Relaxed surfaces of TiPO4 (Cmcm)

Miller indices refer to the conventional cell with roughly a = 5.3 Å, b = 7.9 Å, c = 6.3 Å. A slab's termination, or an adsorbate's site, needn't be the most stable one. Unless it was free, the lattice is the bulk crystal's, which may come from another functional.

A (110) slab with H added as an adsorbate (1 H, 32 O, 8 P and 8 Ti atoms, net moment 1 μB), relaxed in r2SCAN+U with the first 14 atoms held:
49
Lattice="4.7712 6.4341 0 -4.7712 6.4341 0 0 0 22.1924" pbc="T T F"
P -2.276 4.845 5.943
P 2.498 4.844 5.941
O -1.509 3.606 6.608
O -1.508 6.073 6.618
O 3.264 6.073 6.618
O -1.51 10.04 6.606
O 0.473 1.611 6.658
O 0.474 8.044 6.658
O 1.008 4.844 6.788
O 1.009 11.275 6.789
Ti 0.033 3.138 7.538
Ti -4.714 6.497 7.542
Ti 0.059 6.493 7.538
Ti 0.034 9.571 7.537
O -1.022 8.055 8.65
O -1.024 1.665 8.651
O -3.191 6.765 8.717
O 1.569 9.367 8.707
O 1.57 2.856 8.751
O 1.582 6.84 8.759
O -0.484 4.87 8.913
O -0.552 11.294 8.93
P -2.485 8.026 9.216
P 2.281 8.116 9.218
P -0.472 4.881 10.465
P -0.525 11.28 10.472
O -2.44 7.96 10.761
O 2.32 8.184 10.762
O 0.15 12.592 10.94
O 0.241 3.62 10.956
O -1.944 4.861 11.003
O 0.194 6.153 10.966
O 0.239 10.069 10.971
O 2.813 4.831 11.079
Ti 1.791 6.532 12.076
Ti -3.172 6.555 12.074
Ti 1.807 9.865 12.139
Ti 1.702 3.47 12.243
O 0.778 1.647 12.91
O 0.784 8.283 12.934
O -3.409 4.995 13.001
O -1.449 2.938 13.108
O 1.245 4.83 13.148
O -1.392 6.845 13.205
O 3.313 6.889 13.194
O -1.505 9.306 13.17
H -1.067 6.034 13.625
P -0.725 1.689 13.825
P -0.568 8.267 13.849

A (110) slab with H added as an adsorbate (1 H, 32 O, 8 P and 8 Ti atoms, net moment 1 μB), relaxed in r2SCAN+U with the first 14 atoms held:
49
Lattice="4.7712 6.4341 0 -4.7712 6.4341 0 0 0 22.1924" pbc="T T F"
P -2.276 4.845 5.943
P 2.498 4.844 5.941
O -1.509 3.606 6.608
O -1.508 6.073 6.618
O 3.264 6.073 6.618
O -1.51 10.04 6.606
O 0.473 1.611 6.658
O 0.474 8.044 6.658
O 1.008 4.844 6.788
O 1.009 11.275 6.789
Ti 0.033 3.138 7.538
Ti -4.714 6.497 7.542
Ti 0.059 6.493 7.538
Ti 0.034 9.571 7.537
O -1.024 1.628 8.646
O 1.574 2.916 8.715
O 1.581 6.779 8.718
O -1.021 8.086 8.652
O 1.567 9.305 8.743
O -3.188 6.821 8.754
O -0.512 4.865 8.929
O -0.518 11.274 8.921
P 2.28 8.042 9.223
P -2.484 8.096 9.21
P -0.474 4.868 10.474
P -0.497 11.282 10.469
O 2.33 8 10.761
O -2.447 8.134 10.762
O 0.163 12.583 10.932
O 0.244 3.607 10.957
O -1.932 4.841 11.05
O 2.811 4.857 11.037
O 0.206 6.137 10.979
O 0.228 10.049 10.981
Ti -3.055 6.491 11.995
Ti 1.801 6.429 12.125
Ti 1.724 3.33 12.175
Ti 1.776 9.875 12.207
O 0.759 1.752 12.913
O 0.798 8.08 12.928
O 1.34 4.879 13.042
O -3.417 4.837 13.113
O 3.313 6.89 13.068
O -1.467 9.22 13.103
O -1.459 2.933 13.174
O -1.395 6.766 13.321
P -0.684 1.684 13.78
H -1.202 5.997 13.878
P -0.553 8.195 13.854

A (110) slab with H added as an adsorbate (1 H, 32 O, 8 P and 8 Ti atoms, net moment 1 μB), relaxed in r2SCAN+U with the first 14 atoms held:
49
Lattice="4.7712 6.4341 0 -4.7712 6.4341 0 0 0 22.1924" pbc="T T F"
P -2.276 4.845 5.943
P 2.498 4.844 5.941
O -1.509 3.606 6.608
O -1.508 6.073 6.618
O 3.264 6.073 6.618
O -1.51 10.04 6.606
O 0.473 1.611 6.658
O 0.474 8.044 6.658
O 1.008 4.844 6.788
O 1.009 11.275 6.789
Ti 0.033 3.138 7.538
Ti -4.714 6.497 7.542
Ti 0.059 6.493 7.538
Ti 0.034 9.571 7.537
O -1.023 1.619 8.644
O 1.575 2.92 8.718
O 1.581 6.771 8.711
O -1.022 8.085 8.66
O 1.569 9.297 8.742
O -3.19 6.826 8.759
O -0.524 4.856 8.925
O -0.504 11.272 8.914
P 2.281 8.032 9.22
P -2.487 8.1 9.218
P -0.492 4.854 10.469
P -0.471 11.275 10.462
O 2.33 7.977 10.757
O -2.455 8.146 10.772
O 0.224 3.582 10.939
O 0.201 12.554 10.945
O 2.82 4.863 11.013
O 0.212 6.112 10.971
O 0.216 10.016 10.962
O -1.941 4.815 11.05
Ti 1.851 6.33 12.071
Ti -3.009 6.45 12.056
Ti 1.669 3.274 12.155
Ti 1.766 9.848 12.203
O 0.748 1.74 12.927
O 0.772 8.061 12.922
O 1.338 4.827 13.011
O -3.464 4.78 13.105
O 3.301 6.854 13.064
O -1.449 9.314 13.141
O -1.482 2.885 13.184
O -1.425 6.797 13.207
P -0.666 8.065 13.536
P -0.708 1.65 13.794
H -0.469 8.12 14.915

A (110) slab with H added as an adsorbate (1 H, 32 O, 8 P and 8 Ti atoms, net moment 1 μB), relaxed in r2SCAN+U with the first 14 atoms held:
49
Lattice="4.7712 6.4341 0 -4.7712 6.4341 0 0 0 22.1924" pbc="T T F"
P -2.276 4.845 5.943
P 2.498 4.844 5.941
O -1.509 3.606 6.608
O -1.508 6.073 6.618
O 3.264 6.073 6.618
O -1.51 10.04 6.606
O 0.473 1.611 6.658
O 0.474 8.044 6.658
O 1.008 4.844 6.788
O 1.009 11.275 6.789
Ti 0.033 3.138 7.538
Ti -4.714 6.497 7.542
Ti 0.059 6.493 7.538
Ti 0.034 9.571 7.537
O -1.017 1.648 8.639
O 1.581 2.869 8.741
O -3.184 6.774 8.719
O 1.586 6.827 8.747
O -1.014 8.059 8.652
O 1.573 9.355 8.704
O -0.491 4.859 8.915
O -0.515 11.298 8.946
P -2.481 8.037 9.198
P 2.288 8.1 9.196
P -0.482 4.848 10.477
P -0.485 11.307 10.494
O 2.349 8.162 10.74
O -2.439 7.994 10.754
O 0.214 3.576 10.947
O -1.95 4.849 11.02
O -4.521 6.111 10.989
O 0.233 6.109 10.961
O 0.222 10.047 10.996
O 2.839 4.9 11.072
Ti 1.792 3.257 12.091
Ti -2.993 6.526 12.097
Ti 1.779 9.57 12.056
Ti 1.725 6.269 12.241
O 0.763 1.528 12.913
O 0.804 8.084 12.884
O -1.475 2.854 13.076
O -3.395 4.832 13.138
O 1.28 4.901 13.146
O -1.457 6.833 13.091
O 3.292 6.816 13.165
O -1.429 9.302 13.164
P -0.704 1.605 13.779
P -0.682 8.078 13.787
H -2.826 4.816 13.921

A (110) slab with H added as an adsorbate (1 H, 32 O, 8 P and 8 Ti atoms, net moment 1 μB), relaxed in r2SCAN+U with the first 14 atoms held:
49
Lattice="4.7712 6.4341 0 -4.7712 6.4341 0 0 0 22.1924" pbc="T T F"
P -2.276 4.845 5.943
P 2.498 4.844 5.941
O -1.509 3.606 6.608
O -1.508 6.073 6.618
O 3.264 6.073 6.618
O -1.51 10.04 6.606
O 0.473 1.611 6.658
O 0.474 8.044 6.658
O 1.008 4.844 6.788
O 1.009 11.275 6.789
Ti 0.033 3.138 7.538
Ti -4.714 6.497 7.542
Ti 0.059 6.493 7.538
Ti 0.034 9.571 7.537
O -1.024 8.06 8.649
O -1.021 1.638 8.651
O 1.571 2.881 8.733
O -3.195 6.788 8.731
O 1.578 9.341 8.714
O 1.58 6.813 8.755
O -0.529 4.875 8.913
O -0.507 11.254 8.928
P -2.488 8.052 9.218
P 2.284 8.086 9.218
P -0.51 4.874 10.459
P -0.482 11.233 10.475
O -2.45 8.036 10.762
O 2.327 8.123 10.765
O 0.162 3.567 10.907
O -1.968 4.867 11.034
O 0.213 6.099 10.977
O 0.25 9.99 10.969
O 0.204 12.516 10.968
O 2.839 4.755 11.051
Ti 1.614 3.293 12.107
Ti -3.044 6.397 12.144
Ti 1.841 6.415 12.06
Ti 1.782 9.739 12.161
O 0.785 1.59 12.895
O 0.782 8.152 12.938
O -3.433 4.861 13.048
O -1.455 2.823 13.088
O 1.316 4.661 13.061
O -1.465 6.929 13.068
O 3.343 6.775 13.207
O -1.431 9.365 13.31
P -0.693 1.6 13.809
P -0.564 7.959 13.836
H -1.26 10.142 13.86

A (110) slab with H added as an adsorbate (1 H, 32 O, 8 P and 8 Ti atoms, net moment 1 μB), relaxed in r2SCAN+U with the first 14 atoms held:
49
Lattice="4.7712 6.4341 0 -4.7712 6.4341 0 0 0 22.1924" pbc="T T F"
P -2.276 4.845 5.943
P 2.498 4.844 5.941
O -1.509 3.606 6.608
O -1.508 6.073 6.618
O 3.264 6.073 6.618
O -1.51 10.04 6.606
O 0.473 1.611 6.658
O 0.474 8.044 6.658
O 1.008 4.844 6.788
O 1.009 11.275 6.789
Ti 0.033 3.138 7.538
Ti -4.714 6.497 7.542
Ti 0.059 6.493 7.538
Ti 0.034 9.571 7.537
O -1.021 1.629 8.644
O 1.583 2.903 8.706
O -3.19 6.81 8.748
O 1.581 6.796 8.739
O -1.016 8.071 8.651
O 1.572 9.325 8.723
O -0.503 4.827 8.919
O -0.507 11.272 8.934
P -2.484 8.083 9.206
P 2.285 8.065 9.204
P -0.479 4.797 10.472
P -0.485 11.287 10.484
O -2.446 8.109 10.756
O 2.332 8.073 10.751
O 0.248 3.54 10.938
O -1.933 4.755 11.037
O 2.82 4.845 11.041
O 0.219 6.066 10.971
O 0.226 10.03 10.988
O 0.21 12.541 10.978
Ti -2.928 6.423 12.018
Ti 1.748 9.555 12.094
Ti 1.722 3.211 12.183
Ti 1.767 6.267 12.165
O 0.744 1.696 12.924
O 0.805 8.003 12.869
O -1.508 2.839 13.124
O 1.321 4.785 13.067
O 3.305 6.807 13.074
O -1.467 9.223 13.08
O -3.455 4.683 13.171
O -1.434 6.748 13.191
P -0.705 1.598 13.768
P -0.693 8.01 13.781
H -2.96 4.699 14

A (110) slab (32 O, 8 P and 8 Ti atoms), relaxed in r2SCAN+U with the first 14 atoms held:
48
Lattice="4.7712 6.4341 0 -4.7712 6.4341 0 0 0 22.1924" pbc="T T F"
P -2.276 4.845 5.943
P 2.498 4.844 5.941
O -1.509 3.606 6.608
O -1.508 6.073 6.618
O 3.264 6.073 6.618
O -1.51 10.04 6.606
O 0.473 1.611 6.658
O 0.474 8.044 6.658
O 1.008 4.844 6.788
O 1.009 11.275 6.789
Ti 0.033 3.138 7.538
Ti -4.714 6.497 7.542
Ti 0.059 6.493 7.538
Ti 0.034 9.571 7.537
O -1.024 1.633 8.652
O 1.573 2.897 8.722
O -3.193 6.803 8.74
O 1.579 6.8 8.739
O -1.024 8.07 8.651
O 1.574 9.329 8.722
O -0.506 4.847 8.923
O -0.507 11.281 8.924
P -2.49 8.072 9.216
P 2.281 8.069 9.217
P -0.471 4.837 10.47
P -0.471 11.27 10.47
O -2.454 8.082 10.763
O 2.319 8.078 10.763
O 0.222 3.564 10.949
O -1.937 4.846 11.035
O 2.833 4.844 11.034
O 0.244 6.093 10.965
O 0.223 9.999 10.951
O 0.243 12.527 10.965
Ti 1.742 3.222 12.146
Ti 1.742 9.654 12.148
Ti -2.991 6.298 12.154
Ti 1.781 6.298 12.154
O 0.795 1.604 12.899
O 0.797 8.039 12.9
O -3.437 4.792 13.032
O 1.334 4.79 13.031
O -1.462 2.828 13.076
O -1.453 6.797 13.084
O 3.319 6.796 13.082
O -1.463 9.264 13.077
P -0.69 1.598 13.749
P -0.692 8.033 13.751
